Relaxed structures: Mo2C on ZnS(110)

The contact is strained to fit the semiconductor's face, in one or more orientations, and the learned potential PET-MAD chose the terminations. DFT then relaxed each cell, with the semiconductor's middle held.

A periodic cell with two interfaces (C12Mo25S30Zn26), relaxed in r2SCAN:
93
Lattice="0 5.388 0 -7.6198 0 0 2.2446 -2.3428 38.5798" pbc="T T T"
Zn -5.715 2.694 0
Zn -1.905 2.694 0
S -3.81 4.041 0
S 0 4.041 0
Zn -3.81 0 1.905
Zn 0 0 1.905
S -5.715 1.347 1.905
S -1.905 1.347 1.905
Zn -5.715 2.694 3.81
Zn -1.905 2.694 3.81
S -3.81 4.041 3.81
S 0 4.041 3.81
Zn -3.819 -0.002 5.723
Zn -0.003 -0.001 5.712
S -5.721 1.348 5.721
S -1.912 1.344 5.706
Zn -5.716 2.697 7.622
Zn -1.928 2.708 7.589
S -0.007 4.043 7.622
S -3.828 4.055 7.646
Zn 0.004 0.052 9.498
S -1.945 1.314 9.464
Zn -3.85 -0.051 9.621
S -5.711 1.376 9.556
Zn -1.975 2.791 11.201
Zn -5.653 2.807 11.408
S -0.031 4.052 11.369
S -3.78 4.112 11.593
S -5.663 0.866 13.145
S -1.615 1.688 13.272
Mo -0.246 -0.349 13.666
Mo -3.146 0.2 14.501
Mo 0.521 2.126 14.601
C -4.001 3.889 15.243
Mo -5.83 -0.424 15.308
Mo -2.036 3.115 15.38
C -0.117 4.009 15.372
C -2.821 1.277 16.189
Mo -4.666 2.311 16.342
Mo -0.89 0.376 16.39
C -6.577 1.294 16.352
Mo -3.512 -0.507 17.196
Mo 0.259 3.103 17.234
Mo -2.266 2.194 18.082
Mo -6.068 0.327 18.153
Mo -4.905 3.049 19.03
C -2.99 3.976 19.031
Mo -1.106 -0.501 19.071
C 0.826 3.98 19.086
C -1.848 1.301 19.945
Mo -3.72 0.36 19.967
C -5.645 1.267 19.963
Mo 0.081 2.197 20.007
Mo -6.35 -0.465 20.936
Mo -2.559 3.045 20.892
Mo -1.348 0.373 21.791
Mo -5.13 2.156 21.829
Mo -0.135 2.972 22.696
C -2.004 3.974 22.72
C -5.84 3.925 22.765
Mo -3.969 -0.475 22.899
Mo 0.967 0.405 23.493
Mo -2.809 2.182 23.537
C -0.889 1.365 23.715
C -4.708 1.228 23.777
Mo -1.481 -0.421 24.424
Mo -5.342 2.937 24.541
S -3.508 -1.191 25.344
S 0.531 -0.964 25.559
S -5.342 1.798 27.01
S -1.538 1.715 27.058
Zn -3.446 0.482 27.287
Zn 0.385 0.505 27.383
Zn -1.553 3.013 28.983
Zn -5.358 3.067 28.99
S -3.452 -0.996 29.06
S 0.35 -1.007 29.129
S -5.363 1.703 30.92
S -1.558 1.707 30.95
Zn -3.457 0.356 30.968
Zn 0.345 0.36 31.006
Zn -5.366 3.035 32.845
S -3.468 -0.996 32.867
S 0.347 -1.005 32.886
Zn -1.564 3.045 32.857
Zn -3.47 0.351 34.77
Zn 0.34 0.351 34.77
S -5.375 1.698 34.77
S -1.565 1.698 34.77
S -3.47 -0.996 36.675
S 0.34 -0.996 36.675
Zn -5.375 3.045 36.675
Zn -1.565 3.045 36.675
